Relaxed point defects in DyNaW2O8 (P2/c)

Each is one defect in a periodic cell, named by the atoms that it adds and removes. Nearby atoms may have rearranged, and its site needn't be the most stable one. Unless it was free, the lattice is the bulk crystal's, which may come from another functional.

O in place of one Dy atom (Dy7Na8O65W16, charge -1), loosely relaxed in r2SCAN:
96
Lattice="0 -11.2304 0 -0.4416 -5.6152 10.2639 -10.3449 -5.6152 0.2197" pbc="T T T"
O -1.347 -10.837 0.179
O -3.493 -11.926 0.453
O -8.918 -14.623 0.645
O -3.398 -6.252 0.594
O -3.862 -9.239 0.703
O -9.054 -8.877 0.682
O -3.828 -3.523 0.755
W -7.823 -10.117 1.242
W -7.773 -15.826 1.273
Na -5.197 -7.429 1.34
Dy -0.058 -1.442 1.264
Na -5.268 -13.017 1.419
W -2.603 -4.565 1.383
W -2.723 -10.275 1.512
O -6.619 -9.131 2.018
O -1.319 -3.409 2.024
O -6.593 -14.833 2.084
O -1.589 -9.123 2.233
O -0.15 -6.976 2.152
O -7.005 -11.806 2.252
O -6.969 -6.274 2.31
O -9.106 -16.393 2.632
O -1.479 -11.731 2.725
O -8.947 -10.534 2.793
O -1.15 -6.101 2.808
O -3.71 -10.797 3.032
O -3.295 -5.106 3.069
O -3.901 -13.43 3.334
O -9.525 -13.188 3.296
O -9.232 -7.812 3.283
O -3.901 -7.705 3.28
W -7.931 -12.034 3.83
Dy -0.218 -9.798 3.835
W -7.927 -6.656 3.85
Na -5.338 -9.435 3.929
Dy -0.175 -4.08 3.871
Na -5.309 -15.138 3.955
W -2.785 -12.321 4.074
W -2.755 -6.717 4.12
O -7.031 -13.372 4.47
O -1.499 -13.511 4.673
O -1.507 -7.924 4.687
O -6.826 -7.729 4.66
O -7.069 -16.287 4.862
O -7.033 -10.68 4.912
O -9.258 -17.222 5.173
O -9.262 -11.524 5.251
O -1.567 -10.856 5.267
O -1.538 -5.248 5.296
O -3.72 -11.854 5.621
O -3.701 -6.271 5.633
O -9.296 -14.581 5.771
O -4.008 -9.168 5.794
O -9.271 -8.916 5.848
O -3.994 -14.835 5.856
W -8.048 -15.805 6.387
Dy -0.283 -12.644 6.412
Na -5.465 -13.015 6.524
W -8.091 -10.164 6.469
Na -5.496 -7.41 6.543
Dy -10.616 -12.707 6.619
W -2.893 -10.205 6.635
W -2.805 -15.823 6.656
O -6.906 -14.741 7.148
O -1.579 -14.6 7.208
O -6.894 -9.164 7.228
O -1.607 -9.003 7.195
O -7.243 -17.392 7.438
O -7.239 -11.837 7.409
O -9.397 -16.395 7.697
O -1.687 -11.67 7.828
O -9.336 -10.721 7.826
O -1.632 -6.029 7.837
O -3.852 -10.61 8.142
O -3.775 -16.254 8.201
O -9.453 -19.03 8.412
O -9.419 -13.441 8.378
O -4.169 -13.217 8.433
O -4.086 -7.707 8.358
W -8.208 -17.814 9.024
Na -5.543 -15.051 9.041
W -8.132 -12.263 8.991
Dy -0.398 -15.286 9.094
Na -5.568 -9.406 9.098
Dy -10.693 -15.353 9.188
W -2.913 -12.299 9.237
W -2.962 -6.67 9.178
O -1.787 -13.562 9.732
O -7.014 -13.351 9.736
O -7.059 -18.872 9.791
O -1.685 -7.85 9.756
O -7.251 -16.202 9.99
O -7.238 -10.706 9.996
O -1.929 -10.635 10.193
O -9.45 -17.081 10.282
O -9.442 -11.641 10.336

O in place of one Dy atom (Dy7Na8O65W16, charge -3), loosely relaxed in r2SCAN:
96
Lattice="0 -11.2304 0 -0.4416 -5.6152 10.2639 -10.3449 -5.6152 0.2197" pbc="T T T"
O -1.324 -10.807 0.169
O -3.558 -6.212 0.374
O -3.472 -11.901 0.469
O -8.931 -14.643 0.619
O -3.813 -9.213 0.695
O -9.066 -8.966 0.735
O -3.88 -3.574 0.762
W -7.779 -15.824 1.269
W -7.798 -10.211 1.291
Na -5.253 -13.038 1.399
Na -5.171 -7.428 1.372
W -2.58 -4.6 1.353
W -2.653 -10.225 1.509
Dy -10.365 -7.099 1.497
O -1.428 -6.279 1.8
O -6.608 -9.158 2.005
O -1.307 -3.435 2.011
O -6.612 -14.83 2.095
O -7.031 -11.872 2.191
O -1.516 -9.068 2.219
O -6.941 -6.269 2.31
O -9.103 -16.439 2.611
O -1.438 -11.71 2.682
O -8.926 -10.617 2.829
O -3.647 -10.752 3.021
O -3.368 -5.122 3.022
O -1.066 -6.08 3.187
O -3.841 -13.409 3.261
O -9.18 -7.836 3.291
O -3.889 -7.717 3.306
O -9.108 -13.558 3.353
W -7.993 -12.265 3.791
W -7.899 -6.649 3.847
Na -5.271 -15.087 3.922
Na -5.336 -9.457 3.924
Dy -10.479 -15.327 4.035
W -2.739 -12.309 4.028
Dy -10.479 -9.73 4.105
W -2.734 -6.693 4.121
O -1.458 -13.5 4.641
O -6.707 -13.171 4.575
O -6.78 -7.689 4.675
O -7.059 -16.241 4.839
O -1.532 -7.947 4.765
O -7.058 -10.584 4.927
O -9.223 -17.22 5.17
O -9.209 -11.644 5.25
O -1.522 -10.831 5.225
O -1.511 -5.239 5.379
O -3.685 -11.851 5.553
O -3.691 -6.244 5.647
O -3.984 -14.826 5.822
O -3.979 -9.163 5.76
O -9.277 -14.594 5.856
O -9.278 -8.964 5.87
W -8.013 -15.815 6.401
W -8.012 -10.187 6.441
Na -5.449 -12.978 6.471
Dy -10.603 -18.278 6.611
W -2.843 -10.197 6.582
Na -5.451 -7.446 6.552
W -2.823 -15.814 6.663
Dy -10.607 -12.688 6.651
O -6.87 -14.756 7.17
O -1.595 -14.581 7.201
O -1.599 -9.003 7.234
O -6.886 -9.152 7.272
O -7.214 -17.409 7.429
O -7.2 -11.828 7.429
O -9.37 -16.432 7.705
O -1.693 -11.679 7.74
O -9.346 -10.797 7.814
O -1.634 -6.003 7.873
O -3.894 -10.66 8.009
O -3.794 -16.261 8.207
O -4.167 -13.281 8.308
O -9.441 -19.052 8.397
O -9.399 -13.479 8.403
O -4.066 -7.719 8.382
W -8.196 -17.835 9.017
Dy -0.396 -15.278 9.042
W -8.136 -12.265 8.987
Na -5.54 -15.038 9.065
W -2.978 -12.294 9.142
Na -5.529 -9.467 9.111
Dy -10.673 -15.39 9.207
W -2.954 -6.663 9.199
O -1.819 -13.531 9.668
O -6.995 -13.334 9.74
O -7.049 -18.901 9.778
O -1.66 -7.823 9.772
O -7.246 -16.245 9.989
O -7.248 -10.696 9.998
O -2.073 -10.537 9.996
O -9.454 -17.125 10.264
O -9.428 -11.674 10.349

O in place of one Dy atom (Dy7Na8O65W16, charge -5), loosely relaxed in r2SCAN:
96
Lattice="0 -11.2304 0 -0.4416 -5.6152 10.2639 -10.3449 -5.6152 0.2197" pbc="T T T"
O -1.555 -10.802 0.096
O -3.604 -12.063 0.4
O -8.255 -14.65 0.479
O -4.145 -9.392 0.558
O -3.482 -6.173 0.564
O -9.105 -8.905 0.74
O -3.82 -3.512 0.799
Na -5.203 -7.457 1.225
W -7.846 -10.162 1.281
O -0.058 -8.994 1.282
W -2.963 -10.334 1.423
W -7.493 -4.718 1.357
Dy -10.398 -7.014 1.501
W -2.605 -4.549 1.501
Na -5.252 -13.074 1.56
O -6.637 -9.123 1.988
O -1.351 -3.289 2.041
O -6.315 -15.005 2.225
O -6.973 -11.786 2.214
O -2.203 -9.036 2.302
O -6.85 -6.443 2.383
O -1.528 -11.639 2.639
O -8.904 -16.421 2.682
O -8.923 -10.568 2.83
O -1.473 -5.823 2.768
O -3.903 -10.971 2.951
O -3.663 -4.964 3.054
Dy -0.227 -9.358 3.266
O -9.235 -7.811 3.288
O -4.005 -7.572 3.296
O -3.791 -13.502 3.4
O -9.013 -13.373 3.385
W -7.863 -12.136 3.848
Dy -0.197 -4.128 3.831
Na -5.351 -9.425 3.908
W -7.894 -6.704 3.897
W -2.736 -12.286 4.047
W -2.822 -6.524 4.025
Na -5.282 -15.067 4.189
O -6.604 -13.128 4.577
O -1.507 -7.719 4.58
O -1.422 -13.444 4.671
O -6.808 -7.776 4.739
O -7.079 -16.283 4.819
O -7.061 -10.56 5
O -1.557 -10.758 5.158
O -9.142 -17.366 5.315
O -9.219 -11.582 5.261
O -1.534 -5.128 5.334
O -3.67 -11.839 5.599
O -3.728 -6.119 5.603
O -9.352 -14.598 5.695
O -3.953 -9.135 5.718
O -9.343 -8.959 5.881
O -3.955 -14.731 6.011
W -8.136 -15.781 6.31
Dy -0.292 -7.061 6.358
Na -5.447 -12.92 6.523
W -8.103 -10.155 6.515
W -2.791 -10.155 6.53
Na -5.448 -7.412 6.525
Dy -10.603 -18.294 6.687
W -2.76 -15.784 6.737
O -6.943 -14.726 7.034
O -1.555 -8.957 7.165
O -6.949 -9.131 7.332
O -7.166 -17.344 7.444
O -1.546 -14.599 7.351
O -7.221 -11.836 7.446
O -9.362 -16.357 7.712
O -1.755 -6.137 7.73
O -1.677 -11.58 7.778
O -9.341 -10.766 7.881
O -3.836 -10.564 8.046
O -3.82 -16.287 8.227
O -4.087 -7.781 8.309
O -9.471 -13.446 8.372
O -9.387 -18.95 8.462
O -4.289 -13.136 8.465
Na -5.617 -15.07 8.856
W -8.077 -17.754 9.02
W -8.16 -12.286 8.995
Na -5.546 -9.426 9.14
W -3.003 -6.705 9.149
Dy -10.7 -15.358 9.215
W -3.037 -12.136 9.193
O -7.103 -13.499 9.644
O -1.879 -13.366 9.656
Dy -10.674 -20.584 9.781
O -6.892 -18.798 9.75
O -1.659 -7.81 9.758
O -7.236 -16.19 9.993
O -6.995 -10.969 10.095
O -1.975 -10.567 10.214
O -9.424 -17.055 10.277
O -9.368 -11.641 10.404

O in place of one Dy atom (Dy7Na8O65W16, charge -2, atomic moments summing to 0.9 μB), loosely relaxed in r2SCAN:
96
Lattice="0 -11.2304 0 -0.4416 -5.6152 10.2639 -10.3449 -5.6152 0.2197" pbc="T T T"
O -1.32 -10.786 0.157
O -3.467 -11.888 0.461
O -3.48 -6.223 0.472
O -8.919 -14.634 0.637
O -3.817 -9.208 0.693
O -9.075 -8.964 0.749
O -3.897 -3.505 0.765
W -7.767 -15.825 1.275
W -7.8 -10.211 1.295
Na -5.192 -7.445 1.346
W -2.639 -4.572 1.296
Na -5.259 -12.982 1.411
W -2.653 -10.219 1.5
Dy -10.352 -7.087 1.494
O -1.053 -6.146 1.776
O -6.616 -9.162 2.019
O -1.319 -3.493 2.007
O -6.588 -14.835 2.086
O -7.041 -11.87 2.197
O -1.528 -9.036 2.208
O -6.942 -6.278 2.309
O -9.101 -16.444 2.606
O -1.429 -11.694 2.677
O -8.941 -10.638 2.833
O -3.639 -10.755 3.014
O -3.261 -5.192 3
O -0.985 -6.35 3.093
O -9.101 -13.576 3.327
O -3.822 -13.415 3.264
O -9.191 -7.844 3.296
O -3.937 -7.736 3.317
W -8.001 -12.278 3.79
W -7.899 -6.657 3.847
Na -5.349 -9.503 3.932
Dy -10.478 -15.344 4.021
Na -5.315 -15.028 3.963
W -2.729 -12.302 4.031
Dy -10.463 -9.734 4.119
W -2.824 -6.717 4.172
O -1.444 -13.496 4.627
O -6.719 -13.181 4.583
O -6.784 -7.702 4.671
O -7.064 -16.249 4.837
O -1.561 -7.918 4.764
O -7.075 -10.59 4.93
O -9.224 -17.223 5.166
O -9.242 -11.646 5.232
O -1.528 -10.824 5.227
O -1.568 -5.235 5.298
O -3.679 -11.856 5.56
O -3.76 -6.25 5.67
O -3.981 -14.814 5.835
O -9.295 -14.596 5.847
O -3.987 -9.158 5.775
O -9.3 -8.969 5.861
W -8.024 -15.815 6.395
W -8.025 -10.191 6.436
Na -5.447 -12.971 6.485
Dy -10.592 -18.277 6.601
W -2.858 -10.201 6.593
Na -5.498 -7.451 6.578
W -2.811 -15.799 6.663
Dy -10.595 -12.702 6.658
O -6.883 -14.751 7.157
O -1.581 -14.584 7.207
O -1.603 -9.016 7.233
O -6.916 -9.145 7.27
O -7.232 -17.4 7.434
O -7.211 -11.828 7.424
O -9.386 -16.431 7.703
O -1.702 -11.697 7.749
O -9.362 -10.81 7.8
O -1.646 -6.013 7.834
O -3.894 -10.655 8.038
O -3.781 -16.242 8.205
O -9.451 -19.053 8.403
O -9.403 -13.48 8.41
O -4.158 -13.278 8.363
O -4.071 -7.71 8.387
W -8.207 -17.831 9.024
Na -5.555 -15.046 9.05
W -8.135 -12.262 8.986
Na -5.561 -9.426 9.089
Dy -10.649 -15.362 9.2
W -2.947 -12.296 9.154
W -2.953 -6.651 9.191
Dy -10.709 -20.899 9.268
O -1.785 -13.505 9.711
O -7.001 -13.335 9.736
O -7.054 -18.889 9.783
O -1.66 -7.809 9.775
O -7.26 -16.237 9.995
O -7.243 -10.7 9.996
O -2.073 -10.518 9.997
O -9.469 -17.122 10.269
O -9.434 -11.654 10.34

O in place of one Dy atom (Dy7Na8O65W16, charge -4, atomic moments summing to 0.9 μB), loosely relaxed in r2SCAN:
96
Lattice="0 -11.2304 0 -0.4416 -5.6152 10.2639 -10.3449 -5.6152 0.2197" pbc="T T T"
O -1.521 -10.8 0.072
O -3.575 -12.007 0.419
O -8.445 -14.615 0.559
O -4.085 -9.33 0.582
O -3.469 -6.195 0.555
O -9.098 -8.921 0.739
O -3.816 -3.517 0.789
W -7.838 -10.176 1.288
O -0.055 -9.057 1.281
Na -5.208 -7.437 1.268
W -7.548 -15.908 1.361
W -2.908 -10.296 1.42
Na -5.248 -13.054 1.515
Dy -10.398 -7.049 1.501
W -2.614 -4.563 1.494
O -6.639 -9.128 1.997
O -1.356 -3.307 2.042
O -6.375 -14.941 2.203
O -6.986 -11.808 2.224
O -2.012 -9.001 2.22
O -6.88 -6.387 2.363
O -1.49 -11.625 2.643
O -8.936 -16.417 2.708
O -8.932 -10.594 2.829
O -1.467 -5.842 2.766
O -3.828 -10.86 2.958
O -3.664 -4.979 3.046
O -9.223 -7.826 3.286
O -3.954 -7.612 3.272
O -9.04 -13.429 3.387
O -3.806 -13.421 3.354
Dy -0.22 -9.463 3.447
W -7.899 -12.172 3.844
Dy -0.195 -4.145 3.828
Na -5.356 -9.419 3.919
W -7.907 -6.696 3.892
W -2.711 -12.266 4.046
W -2.795 -6.547 4.015
Na -5.285 -15.041 4.144
O -6.636 -13.137 4.595
O -1.494 -7.752 4.589
O -1.431 -13.445 4.664
O -6.797 -7.756 4.718
O -7.072 -16.279 4.843
O -7.07 -10.569 4.985
O -1.554 -10.733 5.142
O -9.162 -17.346 5.286
O -9.225 -11.601 5.265
O -1.529 -5.153 5.331
O -3.657 -11.825 5.594
O -3.715 -6.133 5.592
O -9.35 -14.615 5.724
O -3.965 -9.123 5.745
O -9.338 -8.965 5.873
O -3.952 -14.725 5.968
W -8.111 -15.792 6.339
Dy -0.303 -7.068 6.363
Na -5.448 -12.913 6.524
W -8.083 -10.153 6.499
W -2.811 -10.155 6.547
Na -5.449 -7.388 6.523
Dy -10.593 -18.3 6.681
W -2.787 -15.795 6.708
O -6.948 -14.72 7.079
O -1.56 -8.965 7.173
O -1.549 -14.616 7.322
O -6.934 -9.119 7.303
O -7.181 -17.359 7.453
O -7.238 -11.821 7.451
O -9.369 -16.382 7.716
O -1.672 -11.602 7.777
O -1.735 -6.117 7.759
O -9.343 -10.733 7.902
O -3.827 -10.572 8.06
O -3.827 -16.283 8.204
O -4.097 -7.759 8.326
O -9.464 -13.444 8.38
O -4.257 -13.144 8.449
O -9.4 -18.981 8.453
Na -5.613 -15.042 8.902
W -8.104 -17.776 9.029
W -8.185 -12.263 8.998
Na -5.539 -9.416 9.125
Dy -10.702 -15.374 9.218
W -2.999 -12.173 9.199
W -2.99 -6.698 9.154
Dy -10.679 -20.693 9.598
O -7.089 -13.417 9.689
O -1.852 -13.426 9.656
O -6.942 -18.837 9.771
O -1.671 -7.825 9.76
O -7.234 -16.205 10.001
O -7.069 -10.857 10.088
O -1.965 -10.593 10.216
O -9.429 -17.072 10.279
O -9.407 -11.625 10.4

O in place of one W atom (Dy8Na8O65W15, charge +2), loosely relaxed in r2SCAN:
96
Lattice="0 -11.2304 0 -0.4416 -5.6152 10.2639 -10.3449 -5.6152 0.2197" pbc="T T T"
O -1.144 -10.844 0.166
O -1.335 -5.184 0.194
O -3.323 -11.825 0.51
O -3.474 -6.202 0.511
O -3.661 -9.169 0.691
O -9.073 -8.938 0.682
O -8.938 -14.359 0.774
O -3.853 -3.537 0.768
W -7.811 -10.144 1.281
Na -5.181 -7.462 1.349
Dy -0.114 -6.953 1.321
O -7.953 -15.05 1.358
Na -5.142 -12.838 1.367
W -2.508 -10.194 1.474
Dy -10.367 -7.157 1.513
W -2.675 -4.565 1.525
O -7.124 -14.345 1.981
O -1.244 -8.974 2.042
O -6.715 -9.045 2.063
O -1.408 -3.342 2.079
O -6.943 -11.718 2.302
O -7.566 -5.986 2.434
O -8.955 -16.717 2.621
O -9.148 -10.805 2.593
O -1.276 -11.624 2.756
O -1.458 -5.979 2.763
O -3.441 -10.608 3.037
O -3.615 -5.03 3.08
O -9.201 -13.461 3.25
O -3.855 -13.256 3.276
O -9.222 -8.01 3.337
O -3.919 -7.686 3.266
W -7.919 -12.233 3.813
Dy -0.179 -9.756 3.87
Na -5.299 -9.495 3.914
Dy -0.216 -4.188 3.854
Na -5.363 -15.094 3.989
W -2.684 -12.25 4.073
W -8.066 -6.822 4.08
W -2.781 -6.668 4.083
O -6.775 -13.308 4.56
O -1.505 -7.904 4.591
O -1.465 -13.491 4.655
O -6.751 -7.763 4.7
O -7.111 -10.618 4.804
O -7.124 -16.33 4.947
O -9.255 -11.649 5.121
O -9.292 -17.357 5.314
O -1.515 -10.817 5.304
O -1.535 -5.258 5.317
O -3.647 -11.839 5.619
O -3.688 -6.253 5.654
O -3.961 -14.816 5.848
O -9.284 -14.649 5.809
O -4.021 -9.184 5.845
O -9.296 -8.969 5.832
W -8.07 -10.212 6.356
Dy -0.303 -7.13 6.358
W -8.031 -15.818 6.475
Na -5.362 -13.078 6.47
Dy -0.346 -12.743 6.507
W -2.871 -10.2 6.644
Na -5.442 -7.448 6.572
W -2.827 -15.844 6.656
O -1.55 -14.64 7.24
O -1.613 -8.983 7.2
O -6.912 -14.744 7.253
O -7.154 -11.922 7.254
O -6.944 -9.253 7.267
O -7.181 -17.449 7.498
O -9.384 -10.97 7.591
O -9.345 -16.471 7.785
O -1.647 -11.619 7.893
O -1.592 -6.05 7.859
O -3.749 -16.279 8.215
O -3.807 -10.649 8.2
O -9.407 -13.62 8.313
O -4.07 -13.321 8.418
O -4.058 -7.707 8.44
O -9.391 -19.133 8.459
W -8.075 -12.446 8.742
W -8.148 -17.883 9.027
Dy -0.403 -9.787 8.978
Dy -10.606 -21.052 9.139
Na -5.505 -15.1 9.087
Na -5.526 -9.398 9.097
W -2.953 -12.273 9.227
W -2.889 -6.675 9.192
O -6.903 -13.258 9.725
O -7.016 -18.937 9.833
O -1.657 -13.457 9.784
O -8.153 -10.77 9.78
O -1.629 -7.883 9.771
O -7.294 -16.236 10.02
O -9.321 -11.623 10.12
O -9.47 -17.217 10.324

O in place of one W atom (Dy8Na8O65W15, charge -2), loosely relaxed in r2SCAN:
96
Lattice="0 -11.2304 0 -0.4416 -5.6152 10.2639 -10.3449 -5.6152 0.2197" pbc="T T T"
O -1.333 -10.778 0.15
O -1.291 -5.166 0.153
O -3.47 -11.799 0.508
O -3.415 -6.208 0.504
O -3.77 -9.14 0.732
O -9.045 -8.966 0.721
O -3.793 -3.542 0.741
O -9.025 -14.518 0.786
W -7.801 -10.192 1.262
Na -5.241 -7.361 1.323
Dy -0.067 -7.013 1.312
O -8.063 -15.359 1.388
Na -5.199 -12.988 1.366
W -2.628 -10.184 1.517
Dy -10.258 -7.001 1.513
W -2.608 -4.559 1.513
O -7.173 -14.687 1.998
O -6.635 -9.2 2.074
O -1.367 -8.976 2.091
O -1.368 -3.349 2.088
O -6.995 -11.861 2.248
O -6.796 -6.31 2.509
O -9.128 -10.831 2.595
O -9.191 -16.55 2.742
O -1.457 -11.65 2.708
O -1.413 -5.996 2.735
O -3.585 -10.621 3.075
O -3.554 -4.996 3.067
O -9.229 -13.482 3.263
O -3.911 -13.295 3.289
O -9.164 -7.898 3.273
O -3.869 -7.65 3.282
W -7.934 -12.276 3.811
Na -5.364 -15.15 3.947
W -7.861 -6.668 3.852
Na -5.343 -9.365 3.97
Dy -10.484 -15.403 4.074
W -2.748 -12.265 4.073
Dy -10.468 -9.737 4.07
W -2.725 -6.63 4.101
O -6.784 -13.349 4.554
O -1.491 -13.469 4.658
O -1.483 -7.841 4.665
O -7.096 -10.668 4.773
O -6.848 -7.752 4.789
O -7.084 -16.276 4.909
O -9.277 -11.633 5.103
O -9.257 -17.24 5.265
O -1.557 -10.818 5.276
O -1.56 -5.16 5.274
O -3.697 -11.838 5.631
O -3.69 -6.216 5.647
O -9.276 -14.594 5.811
O -3.992 -14.78 5.85
O -4.009 -9.174 5.858
O -9.299 -9.014 5.851
W -8.072 -15.833 6.426
W -8.019 -10.276 6.374
Na -5.474 -13.063 6.51
Dy -10.577 -18.347 6.647
W -2.85 -10.203 6.641
Na -5.45 -7.428 6.557
W -2.837 -15.803 6.657
Dy -10.529 -12.702 6.685
O -6.873 -14.841 7.198
O -7.364 -11.962 7.196
O -6.873 -9.257 7.19
O -1.61 -8.982 7.203
O -1.583 -14.613 7.252
O -7.209 -17.491 7.46
O -9.415 -10.841 7.663
O -9.361 -16.476 7.778
O -1.638 -11.653 7.833
O -1.666 -6.04 7.845
O -3.801 -16.236 8.204
O -3.776 -10.629 8.208
O -9.48 -13.548 8.362
O -4.069 -13.287 8.421
O -4.106 -7.671 8.439
O -9.4 -19.137 8.454
W -8.139 -17.909 9.005
W -8.097 -12.167 9.021
Na -5.562 -15.02 9.097
Na -5.546 -9.437 9.096
Dy -10.626 -21.09 9.221
Dy -10.659 -15.279 9.169
W -2.91 -12.259 9.207
W -2.947 -6.636 9.222
O -7.279 -10.716 9.58
O -6.998 -18.941 9.81
O -1.651 -13.459 9.798
O -7.042 -13.364 9.756
O -1.718 -7.838 9.819
O -7.292 -16.27 9.986
O -9.585 -11.674 10.165
O -9.454 -17.246 10.329

O in place of one W atom (Dy8Na8O65W15, charge -4), loosely relaxed in r2SCAN:
96
Lattice="0 -11.2304 0 -0.4416 -5.6152 10.2639 -10.3449 -5.6152 0.2197" pbc="T T T"
O -1.364 -10.758 0.098
O -1.313 -5.162 0.131
O -3.499 -11.801 0.471
O -3.446 -6.19 0.485
O -9.03 -14.29 0.749
O -3.802 -9.138 0.733
O -9.048 -8.979 0.742
O -3.787 -3.525 0.742
W -7.735 -10.166 1.288
Na -5.253 -7.303 1.332
Na -5.24 -12.973 1.35
Dy -10.387 -12.633 1.502
W -2.663 -10.21 1.498
W -2.625 -4.567 1.516
Dy -10.235 -7.071 1.581
O -8.122 -14.91 1.807
O -6.626 -9.043 2.005
O -1.398 -9.027 2.099
O -1.362 -3.39 2.108
O -7.183 -13.966 2.267
O -6.83 -11.614 2.338
O -1.571 -11.745 2.617
O -9.105 -10.9 2.556
O -6.781 -6.271 2.56
O -1.453 -6.02 2.726
O -9.312 -16.796 2.859
O -3.597 -4.994 3.049
O -3.625 -10.634 3.064
O -9.387 -13.439 3.349
O -3.958 -13.326 3.297
O -9.091 -8.068 3.282
O -3.892 -7.655 3.281
W -7.9 -12.394 3.725
Na -5.492 -15.12 3.801
W -7.904 -6.694 3.841
Na -5.395 -9.378 3.943
Dy -10.417 -15.444 4.013
W -2.77 -12.295 4.046
Dy -10.404 -9.823 4.061
W -2.742 -6.639 4.103
O -1.504 -13.484 4.647
O -6.821 -13.31 4.734
O -1.528 -7.845 4.696
O -7.09 -10.693 4.776
O -6.852 -7.741 4.813
O -7.102 -16.255 4.893
O -9.231 -11.672 5.101
O -1.556 -10.822 5.217
O -1.556 -5.165 5.264
O -9.186 -17.334 5.376
O -3.7 -11.842 5.618
O -3.708 -6.201 5.639
O -9.296 -14.635 5.818
O -3.987 -9.176 5.83
O -3.947 -14.766 5.865
O -9.316 -9.07 5.866
W -8.057 -15.849 6.427
W -8 -10.321 6.36
Na -5.463 -13.068 6.543
Na -5.456 -7.445 6.546
Dy -10.574 -18.401 6.646
W -2.83 -10.216 6.604
W -2.807 -15.811 6.667
Dy -10.492 -12.723 6.666
O -6.863 -14.847 7.21
O -7.348 -11.967 7.23
O -6.853 -9.281 7.163
O -1.588 -9.021 7.197
O -1.54 -14.663 7.313
O -7.169 -17.459 7.477
O -9.415 -10.867 7.697
O -9.344 -16.471 7.799
O -1.654 -11.687 7.801
O -1.703 -6.123 7.788
O -3.799 -16.24 8.197
O -3.776 -10.628 8.174
O -9.361 -19.125 8.411
O -9.459 -13.55 8.369
O -4.09 -13.285 8.424
O -4.104 -7.688 8.427
W -8.133 -17.889 9.004
Na -5.558 -15.022 9.094
W -8.102 -12.145 9.052
Na -5.555 -9.428 9.088
Dy -10.622 -15.279 9.188
W -2.924 -12.248 9.194
W -2.935 -6.651 9.201
Dy -10.488 -21.039 9.353
O -7.28 -10.682 9.583
O -6.947 -18.899 9.765
O -1.683 -13.447 9.791
O -7.025 -13.347 9.753
O -1.717 -7.848 9.831
O -7.256 -16.244 10.001
O -9.574 -11.701 10.209
O -9.444 -17.19 10.295

O in place of one W atom (Dy8Na8O65W15, charge -6), loosely relaxed in r2SCAN:
96
Lattice="0 -11.2304 0 -0.4416 -5.6152 10.2639 -10.3449 -5.6152 0.2197" pbc="T T T"
O -1.354 -5.105 0.07
O -3.565 -11.874 0.407
O -3.508 -6.107 0.439
O -3.907 -9.205 0.717
O -9.041 -8.972 0.661
O -3.789 -3.468 0.739
O -9.695 -14.537 1.088
W -7.696 -10.106 1.272
Na -5.23 -7.279 1.261
Dy -10.373 -12.555 1.417
Na -5.24 -12.935 1.466
W -2.719 -10.243 1.475
W -2.635 -4.537 1.496
Dy -10.216 -7.209 1.599
O -6.615 -8.915 1.906
O -1.333 -3.406 2.102
O -1.595 -9.041 2.176
O -7.261 -13.589 2.402
O -6.7 -11.395 2.412
O -1.599 -11.824 2.496
O -9.04 -10.792 2.532
O -6.592 -6.348 2.711
O -1.503 -6.01 2.654
O -9.14 -17.048 2.789
O -7.629 -14.91 2.869
O -3.676 -10.752 3.029
O -3.628 -4.96 3.01
O -3.911 -7.658 3.228
Dy -9.861 -15.189 3.294
O -3.913 -13.411 3.332
O -9.012 -8.196 3.31
O -9.468 -13.084 3.385
Na -5.556 -15.183 3.834
W -7.825 -12.251 3.754
Na -5.364 -9.456 3.838
W -7.788 -6.828 3.904
W -2.726 -12.32 4.007
Dy -10.373 -9.821 4.09
W -2.78 -6.621 4.054
O -1.435 -13.494 4.619
O -1.574 -7.766 4.704
O -6.785 -7.958 4.827
O -6.91 -13.235 4.868
O -7.062 -10.628 4.852
O -6.989 -16.439 4.994
O -1.542 -10.853 5.148
O -9.217 -11.555 5.184
O -1.598 -5.119 5.222
O -9.044 -17.524 5.433
O -9.273 -14.741 5.62
O -3.685 -11.885 5.576
O -3.763 -6.166 5.575
O -3.938 -9.196 5.722
O -3.976 -14.752 5.897
O -9.344 -9.043 5.94
W -8.102 -15.902 6.373
W -8.014 -10.276 6.43
W -2.758 -10.228 6.483
Na -5.427 -7.477 6.51
Na -5.488 -13.063 6.55
Dy -10.493 -12.732 6.608
Dy -10.561 -18.413 6.658
W -2.817 -15.816 6.651
O -1.554 -9.021 7.143
O -6.926 -14.9 7.201
O -1.571 -14.667 7.324
O -7.322 -11.908 7.284
O -6.882 -9.231 7.265
O -7.123 -17.521 7.542
O -1.761 -6.172 7.7
O -9.346 -16.506 7.767
O -1.66 -11.661 7.76
O -9.411 -10.856 7.756
O -3.784 -10.614 8.069
O -3.836 -16.275 8.167
O -9.453 -13.571 8.285
O -4.179 -13.252 8.423
O -4.123 -7.741 8.374
O -9.369 -19.125 8.503
W -8.081 -17.912 9.041
Na -5.579 -15.033 9.041
Dy -10.627 -15.278 9.127
W -3.008 -12.171 9.133
W -8.151 -12.12 9.067
Na -5.56 -9.451 9.12
W -2.982 -6.678 9.158
Dy -10.548 -20.98 9.479
O -7.063 -13.353 9.708
O -1.786 -13.366 9.726
O -7.318 -10.688 9.68
O -1.727 -7.841 9.792
O -6.974 -18.947 9.885
O -7.221 -16.263 9.996
O -9.644 -11.764 10.197
O -9.412 -17.168 10.294
O -1.929 -16.341 10.292
